Relaxed crystal structures

ScPt2 (I41/amd), relaxed in r2SCAN:
{"group": "I4_1/amd", "origin": 2, "cell": {"a": 3.963, "c": 24.909}, "sites": [["Sc", "8e", 0, 0.25, 0.2982], ["Pt", "8e", 0, 0.25, 0.1242], ["Pt", "8e", 0, 0.25, 0.7912]]}

MgPt2 (I41/amd), relaxed in r2SCAN:
{"group": "I4_1/amd", "origin": 2, "cell": {"a": 3.914, "c": 24.065}, "sites": [["Mg", "8e", 0, 0.25, 0.2959], ["Pt", "8e", 0, 0.25, 0.1234], ["Pt", "8e", 0, 0.25, 0.7907]]}

Pt2Au (P-3m1), relaxed in r2SCAN:
{"group": "P-3m1", "cell": {"a": 2.806, "c": 7.02}, "sites": [["Pt", "2d", "1/3", "2/3", 0.337], ["Au", "1a", 0, 0, 0]]}

Pt2Au (P-3m1), relaxed in revTPSS:
{"group": "P-3m1", "cell": {"a": 2.79, "c": 6.944}, "sites": [["Pt", "2d", "1/3", "2/3", 0.3367], ["Au", "1a", 0, 0, 0]]}

CrPt2 (Cmmm), relaxed in r2SCAN:
{"group": "Cmmm", "cell": {"a": 11.732, "b": 3.9, "c": 3.852}, "sites": [["Cr", "4g", 0.3309, 0, 0], ["Pt", "4h", 0.1688, 0, 0.5], ["Pt", "2c", 0.5, 0, 0.5], ["Pt", "2a", 0, 0, 0]]}

CrPt2 (I4/mmm), no spin, relaxed in r2SCAN:
{"group": "I4/mmm", "cell": {"a": 2.691, "c": 11.568}, "sites": [["Cr", "2a", 0, 0, 0], ["Pt", "4e", 0, 0, 0.3457]]}

Cr9Pt18C (I4/mmm), no spin, relaxed in r2SCAN:
{"group": "I4/mmm", "cell": {"a": 8.088, "c": 11.73}, "sites": [["C", "2a", 0, 0, 0], ["Cr", "8h", 0.1727, 0.1727, 0], ["Cr", "8j", 0.1624, 0.5, 0], ["Cr", "2b", 0, 0, 0.5], ["Pt", "4e", 0, 0, 0.1738], ["Pt", "16n", 0, 0.3351, 0.1549], ["Pt", "16m", 0.3327, 0.3327, 0.1516]]}
